Relaxed point defects in Zn2AlPN4 (Pmn21)

Each is one defect in a periodic cell, named by the atoms that it adds and removes. Nearby atoms may have rearranged, and its site needn't be the most stable one. Unless it was free, the lattice is the bulk crystal's, which may come from another functional.

Fe in place of one Al atom (Al7FeN32P8Zn16, charge -1, atomic moments summing to 3.7 μB), loosely relaxed in r2SCAN:
64
Lattice="6.0318 5.4511 -5.0567 6.0318 -5.4511 -5.0567 -6.0318 5.4511 -5.0567" pbc="T T T"
Zn 4.511 4.543 -12.67
N 4.264 6.425 -12.135
N 3.02 3.315 -11.999
N 6.034 3.558 -11.789
Zn 4.537 0.917 -10.15
Zn 7.53 0.917 -10.15
P 6.034 3.638 -10.151
Zn 4.547 6.387 -10.158
Zn 1.511 0.92 -10.134
Zn 10.556 0.92 -10.134
Al 3.02 3.537 -10.131
Zn 1.493 6.367 -10.142
N 1.382 4.409 -9.657
N 4.652 4.423 -9.651
N 0.002 2.093 -9.613
N 6.034 2.132 -9.491
N 0.002 7.584 -9.476
N 3.01 7.348 -9.256
N 3.038 1.899 -9.248
N 9.029 1.899 -9.248
Zn 1.524 -0.908 -7.613
Zn 4.502 -0.903 -7.602
Zn 7.566 -0.903 -7.601
Fe 0.002 1.837 -7.601
P 3.062 1.814 -7.604
P 9.006 1.814 -7.604
Al 6.034 1.938 -7.617
Zn -1.502 4.494 -7.618
Zn 1.505 4.494 -7.619
Zn 4.512 4.543 -7.618
P 3.015 7.269 -7.618
Al 0.002 7.36 -7.605
N 1.773 0.974 -7.078
N 4.459 1.048 -7.118
N 7.609 1.049 -7.118
N -1.628 6.477 -7.128
N 1.633 6.477 -7.128
N 4.398 6.484 -7.13
N 3.016 -2.136 -6.942
N -3.033 3.329 -6.946
N 3.037 3.329 -6.947
N 6.034 -1.862 -6.762
N 0.002 3.631 -6.679
N 6.034 3.577 -6.728
Al 3.016 -1.914 -5.074
P 6.034 -1.838 -5.12
Zn 1.49 0.936 -5.101
Zn 4.543 0.916 -5.086
Al -3.013 3.541 -5.074
Al 3.017 3.541 -5.075
P 6.034 3.637 -5.089
P 0.002 3.656 -5.068
N 1.383 -1.028 -4.594
N 4.653 -1.042 -4.601
N -4.645 4.417 -4.591
N -1.397 4.429 -4.565
N 1.401 4.429 -4.564
N 4.649 4.417 -4.591
N 0.002 2.141 -4.407
N 3.026 1.897 -4.199
Zn 1.524 -0.909 -2.561
P 3.022 1.817 -2.562
Al 0.003 1.921 -2.536
N 1.639 1.033 -2.073

Fe in place of one Al atom (Al7FeN32P8Zn16, charge +1, atomic moments summing to 3.7 μB), loosely relaxed in r2SCAN:
64
Lattice="6.0318 5.4511 -5.0567 6.0318 -5.4511 -5.0567 -6.0318 5.4511 -5.0567" pbc="T T T"
Zn 4.523 4.531 -12.68
N 4.358 6.508 -12.167
N 3.03 3.328 -12.012
N 6.034 3.565 -11.79
P 6.034 3.639 -10.15
Zn 1.522 0.906 -10.147
Zn 4.548 0.923 -10.148
Zn 7.52 0.922 -10.148
Zn 10.544 0.906 -10.147
Al 3.023 3.542 -10.141
Zn 1.491 6.371 -10.137
Zn 4.538 6.374 -10.12
N 4.648 4.427 -9.657
N 1.384 4.407 -9.645
N 0.002 2.093 -9.515
N 6.034 2.135 -9.481
N 0.002 7.581 -9.48
N 3.03 1.899 -9.26
N 9.038 1.9 -9.26
N 3.012 7.344 -9.259
Zn 1.512 -0.921 -7.623
Zn 4.506 -0.919 -7.609
Zn 7.562 -0.92 -7.608
P 3.063 1.847 -7.628
P 9.005 1.848 -7.628
Fe 0.002 1.856 -7.596
Al 6.034 1.925 -7.607
Zn -1.525 4.519 -7.621
Zn 1.53 4.519 -7.621
Zn 4.525 4.547 -7.621
P 3.013 7.269 -7.621
Al 0.002 7.365 -7.609
N 4.415 1.036 -7.12
N 7.654 1.035 -7.12
N 1.679 1.057 -7.111
N -1.623 6.474 -7.123
N 1.628 6.474 -7.123
N 4.396 6.49 -7.117
N 3.007 -2.122 -6.956
N -3.023 3.342 -6.954
N 3.027 3.341 -6.953
N 6.034 -1.89 -6.729
N 0.002 3.502 -6.698
N 6.034 3.567 -6.729
Al 3.012 -1.909 -5.084
P 6.034 -1.81 -5.096
Zn 1.499 0.923 -5.064
Zn 4.546 0.92 -5.08
Al -3.024 3.538 -5.075
Al 3.028 3.538 -5.075
P 6.034 3.633 -5.091
P 0.002 3.612 -5.032
N 1.387 -1.024 -4.601
N 4.651 -1.044 -4.589
N -4.647 4.422 -4.588
N -1.381 4.415 -4.597
N 1.384 4.415 -4.596
N 4.65 4.422 -4.588
N 0.002 2.111 -4.396
N 3.024 1.892 -4.203
Zn 1.51 -0.904 -2.564
P 3.023 1.818 -2.564
Al 0.002 1.903 -2.524
N 1.64 1.039 -2.06

Fe in place of one Al atom (Al7FeN32P8Zn16, charge +3), loosely relaxed in r2SCAN:
64
Lattice="6.0318 5.4511 -5.0567 6.0318 -5.4511 -5.0567 -6.0318 5.4511 -5.0567" pbc="T T T"
Zn 4.528 4.508 -12.676
N 4.459 6.525 -12.207
N 3.019 3.332 -12.022
N 6.032 3.556 -11.785
Al 3.017 3.551 -10.155
P 6.031 3.628 -10.151
Zn 1.512 0.876 -10.149
Zn 4.542 0.917 -10.15
Zn 7.521 0.917 -10.149
Zn 10.551 0.876 -10.149
Zn 4.548 6.344 -10.099
Zn 1.502 6.383 -10.136
N 4.645 4.409 -9.652
N 1.392 4.424 -9.632
N 6.032 2.117 -9.473
N 0 7.569 -9.487
N 0 2.135 -9.354
N 2.996 1.893 -9.269
N 9.067 1.893 -9.269
N 3.029 7.327 -9.257
Zn 1.504 -0.943 -7.619
Zn 4.507 -0.931 -7.614
Zn 7.557 -0.932 -7.614
Fe -0.001 1.899 -7.577
P 3.033 1.853 -7.639
Al 6.032 1.903 -7.599
P 9.03 1.853 -7.639
Zn 4.53 4.545 -7.619
Zn -1.551 4.553 -7.622
Zn 1.551 4.553 -7.622
P 3.018 7.266 -7.615
Al 0 7.356 -7.608
N 1.572 1.075 -7.15
N 4.365 1.022 -7.123
N 7.699 1.021 -7.123
N -1.632 6.479 -7.115
N 1.633 6.48 -7.115
N 4.404 6.485 -7.103
N 3.013 -2.119 -6.965
N -3.005 3.335 -6.951
N 3.005 3.335 -6.952
N 0 3.476 -6.757
N 6.032 -1.913 -6.682
N 6.032 3.551 -6.727
Al 3.015 -1.9 -5.099
P 6.032 -1.74 -5.065
Zn 4.531 0.932 -5.08
Al -3.021 3.525 -5.061
Al 3.02 3.525 -5.061
P 6.032 3.624 -5.081
Zn 1.484 0.893 -5.043
P 0 3.595 -5.028
N 1.386 -1.042 -4.595
N 4.639 -1.027 -4.575
N -4.647 4.413 -4.584
N -1.374 4.406 -4.622
N 1.373 4.406 -4.622
N 4.647 4.413 -4.585
N 0 2.099 -4.402
N 3.003 1.876 -4.2
Zn 1.502 -0.906 -2.562
P 3.015 1.815 -2.558
Al 0 1.898 -2.521
N 1.628 1.034 -2.046

Fe in place of one Al atom (Al7FeN32P8Zn16, charge -3, atomic moments summing to 2.2 μB), loosely relaxed in r2SCAN:
64
Lattice="6.0318 5.4511 -5.0567 6.0318 -5.4511 -5.0567 -6.0318 5.4511 -5.0567" pbc="T T T"
Zn 4.706 4.648 -12.714
N 4.126 6.411 -12.124
N 3.047 3.325 -12.021
N 6.031 3.425 -11.753
Zn 4.531 0.928 -10.184
Zn 7.531 0.931 -10.181
Al 3.031 3.558 -10.16
Zn 1.528 6.373 -10.156
Zn 4.705 6.386 -10.238
Zn 10.582 0.936 -10.052
P 6.03 3.602 -10.145
Zn 1.474 0.934 -10.042
N 1.394 4.428 -9.655
N -0.005 2.14 -9.603
N 4.658 4.406 -9.645
N 6.03 2.105 -9.472
N 0 7.572 -9.498
N 3.057 1.925 -9.262
N 9.005 1.923 -9.267
N 3.048 7.338 -9.268
Zn 4.473 -0.886 -7.613
Zn 7.602 -0.886 -7.612
Zn 1.374 -0.845 -7.641
P 3.111 1.839 -7.617
P 8.966 1.829 -7.616
Al 6.036 1.953 -7.622
Zn -1.479 4.424 -7.62
Zn 1.477 4.433 -7.617
Zn 4.513 4.583 -7.623
Al -0.003 7.306 -7.629
P 3.021 7.275 -7.631
Fe 0.054 1.399 -7.386
N -1.644 6.449 -7.161
N 1.643 6.453 -7.161
N 1.909 0.958 -7.06
N 4.498 1.072 -7.128
N 7.569 1.069 -7.128
N 4.4 6.507 -7.095
N 2.987 -2.125 -6.965
N -3.06 3.349 -6.961
N 3.058 3.35 -6.956
N 6.03 3.589 -6.75
N 6.035 -1.789 -6.749
N -0.001 3.58 -6.655
Al 3.003 -1.895 -5.098
P 6.031 -1.818 -5.108
Zn 1.339 0.933 -5.145
Zn 4.508 0.924 -5.096
Al -3.002 3.53 -5.086
Al 3.003 3.534 -5.078
P 6.032 3.63 -5.114
P 0 3.68 -5.056
N 1.373 -1.05 -4.586
N 4.639 -1.021 -4.603
N -4.637 4.388 -4.632
N 4.638 4.391 -4.633
N -1.416 4.465 -4.573
N 1.415 4.466 -4.574
N -0.001 2.25 -4.276
N 2.982 1.884 -4.211
Zn 1.52 -0.871 -2.562
P 3.012 1.826 -2.57
Al 0.001 1.967 -2.46
N 1.633 1.054 -2.039

Fe in place of one Al atom (Al7FeN32P8Zn16, charge -2, atomic moments summing to 2.8 μB), loosely relaxed in r2SCAN:
64
Lattice="6.0318 5.4511 -5.0567 6.0318 -5.4511 -5.0567 -6.0318 5.4511 -5.0567" pbc="T T T"
Zn 4.535 4.566 -12.673
N 4.188 6.394 -12.11
N 3.025 3.31 -11.997
N 6.034 3.534 -11.786
Zn 4.534 0.915 -10.156
Zn 7.533 0.915 -10.156
P 6.034 3.635 -10.153
Zn 4.562 6.393 -10.177
Zn 1.499 0.938 -10.093
Zn 10.569 0.939 -10.093
Al 3.018 3.542 -10.133
Zn 1.499 6.371 -10.149
N 1.383 4.421 -9.663
N 0.002 2.116 -9.644
N 4.655 4.42 -9.649
N 6.034 2.13 -9.494
N 0.002 7.588 -9.478
N 3.011 7.353 -9.253
N 3.049 1.906 -9.246
N 9.019 1.906 -9.246
Zn 1.501 -0.885 -7.616
Zn 4.49 -0.893 -7.606
Zn 7.578 -0.893 -7.606
Fe 0.002 1.717 -7.587
P 3.079 1.809 -7.597
P 8.989 1.808 -7.597
Al 6.034 1.952 -7.624
Zn -1.489 4.462 -7.621
Zn 1.494 4.462 -7.621
Zn 4.51 4.554 -7.616
Al 0.002 7.348 -7.61
P 3.015 7.267 -7.617
N 1.848 0.943 -7.053
N 4.489 1.059 -7.121
N 7.579 1.059 -7.121
N -1.628 6.467 -7.135
N 1.633 6.467 -7.135
N 4.399 6.487 -7.123
N 3.011 -2.141 -6.941
N -3.043 3.331 -6.946
N 3.048 3.331 -6.946
N 6.034 -1.835 -6.778
N 0.003 3.618 -6.678
N 6.034 3.586 -6.73
Al 3.018 -1.909 -5.077
P 6.033 -1.836 -5.133
Zn 1.473 0.942 -5.121
Zn 4.536 0.92 -5.092
Al -3.012 3.542 -5.076
Al 3.016 3.542 -5.075
P 6.034 3.642 -5.091
P 0.002 3.656 -5.08
N 1.38 -1.031 -4.592
N 4.652 -1.03 -4.606
N -4.645 4.418 -4.595
N -1.402 4.432 -4.567
N 1.406 4.432 -4.566
N 4.648 4.418 -4.596
N 0.002 2.151 -4.392
N 3.024 1.901 -4.196
Zn 1.527 -0.898 -2.559
P 3.021 1.816 -2.559
Al 0.002 1.933 -2.522
N 1.638 1.036 -2.066

Fe in place of one Al atom (Al7FeN32P8Zn16, atomic moments summing to 4.6 μB), relaxed in r2SCAN:
64
Lattice="6.0318 5.4511 -5.0567 6.0318 -5.4511 -5.0567 -6.0318 5.4511 -5.0567" pbc="T T T"
Zn 4.512 4.522 -12.673
N 4.322 6.444 -12.15
N 3.017 3.32 -12.002
N 6.034 3.558 -11.786
Zn 1.51 0.916 -10.141
Zn 4.539 0.922 -10.146
Zn 7.529 0.922 -10.146
Zn 10.557 0.916 -10.141
Al 3.02 3.539 -10.133
P 6.034 3.633 -10.147
Zn 1.495 6.376 -10.142
Zn 4.537 6.374 -10.137
N 1.385 4.418 -9.655
N 4.651 4.419 -9.649
N 0.002 2.122 -9.544
N 6.034 2.128 -9.483
N 0.002 7.581 -9.475
N 3.024 1.896 -9.252
N 9.044 1.896 -9.252
N 3.015 7.347 -9.254
Zn 1.524 -0.929 -7.616
Zn 4.507 -0.912 -7.612
Zn 7.561 -0.912 -7.611
P 3.049 1.819 -7.612
P 9.019 1.819 -7.612
Fe 0.002 1.874 -7.604
Al 6.034 1.926 -7.61
Zn -1.522 4.52 -7.622
Zn 1.526 4.52 -7.622
Zn 4.516 4.536 -7.615
P 3.018 7.27 -7.617
Al 0.002 7.361 -7.604
N 1.715 0.993 -7.093
N 4.432 1.038 -7.12
N 7.636 1.038 -7.12
N -1.63 6.48 -7.123
N 1.635 6.48 -7.123
N 4.403 6.485 -7.124
N 3.02 -2.131 -6.946
N -3.019 3.326 -6.948
N 3.024 3.326 -6.948
N 6.034 -1.878 -6.746
N 0.002 3.597 -6.706
N 6.034 3.567 -6.726
Al 3.015 -1.912 -5.076
P 6.033 -1.806 -5.112
Zn 1.498 0.923 -5.08
Zn 4.541 0.924 -5.085
Al -3.016 3.54 -5.075
Al 3.019 3.54 -5.075
P 0.002 3.643 -5.067
P 6.034 3.633 -5.088
N 1.384 -1.032 -4.592
N 4.65 -1.033 -4.599
N -4.646 4.42 -4.591
N -1.389 4.424 -4.585
N 1.392 4.424 -4.585
N 4.65 4.42 -4.591
N 0.002 2.132 -4.418
N 3.021 1.896 -4.198
Zn 1.519 -0.915 -2.559
P 3.019 1.819 -2.56
Al 0.002 1.916 -2.544
N 1.633 1.034 -2.067

Fe in place of one Al atom (Al7FeN32P8Zn16, charge +2, atomic moments summing to 2.8 μB), loosely relaxed in r2SCAN:
64
Lattice="6.0318 5.4511 -5.0567 6.0318 -5.4511 -5.0567 -6.0318 5.4511 -5.0567" pbc="T T T"
Zn 4.525 4.519 -12.682
N 4.379 6.523 -12.189
N 3.021 3.335 -12.018
N 6.034 3.565 -11.793
Zn 4.552 0.924 -10.153
Zn 7.516 0.924 -10.153
P 6.033 3.635 -10.156
Zn 1.534 0.897 -10.146
Zn 10.533 0.897 -10.147
Al 3.023 3.547 -10.146
Zn 1.493 6.382 -10.138
Zn 4.536 6.36 -10.111
N 4.648 4.423 -9.659
N 1.39 4.42 -9.634
N 6.034 2.133 -9.481
N 0.003 7.582 -9.484
N 0.001 2.114 -9.411
N 3.024 1.9 -9.265
N 9.043 1.9 -9.265
N 3.02 7.341 -9.258
Zn 1.51 -0.932 -7.625
Zn 4.513 -0.927 -7.615
Zn 7.555 -0.927 -7.615
Fe 0.002 1.843 -7.575
P 3.069 1.852 -7.636
Al 6.034 1.923 -7.608
P 8.999 1.853 -7.636
Zn -1.553 4.533 -7.616
Zn 1.557 4.533 -7.616
Zn 4.531 4.546 -7.623
P 3.015 7.273 -7.618
Al 0.003 7.365 -7.612
N 4.41 1.026 -7.125
N 7.659 1.026 -7.125
N 1.657 1.072 -7.133
N -1.626 6.479 -7.123
N 1.631 6.479 -7.123
N 4.403 6.492 -7.112
N 3.015 -2.115 -6.961
N -3.026 3.337 -6.952
N 3.03 3.336 -6.952
N 6.034 -1.915 -6.687
N 0.002 3.479 -6.748
N 6.034 3.564 -6.729
Al 3.012 -1.903 -5.089
P 6.033 -1.765 -5.067
Zn 1.501 0.909 -5.056
Zn 4.543 0.931 -5.081
Al -3.024 3.536 -5.075
Al 3.028 3.536 -5.076
P 6.034 3.636 -5.091
P 0.002 3.597 -5.039
N 1.387 -1.028 -4.602
N 4.645 -1.031 -4.577
N -4.645 4.424 -4.587
N -1.373 4.408 -4.62
N 1.377 4.409 -4.62
N 4.648 4.424 -4.587
N 0.003 2.101 -4.405
N 3.016 1.89 -4.202
Zn 1.503 -0.904 -2.566
P 3.022 1.822 -2.562
Al 0.002 1.899 -2.527
N 1.634 1.042 -2.054
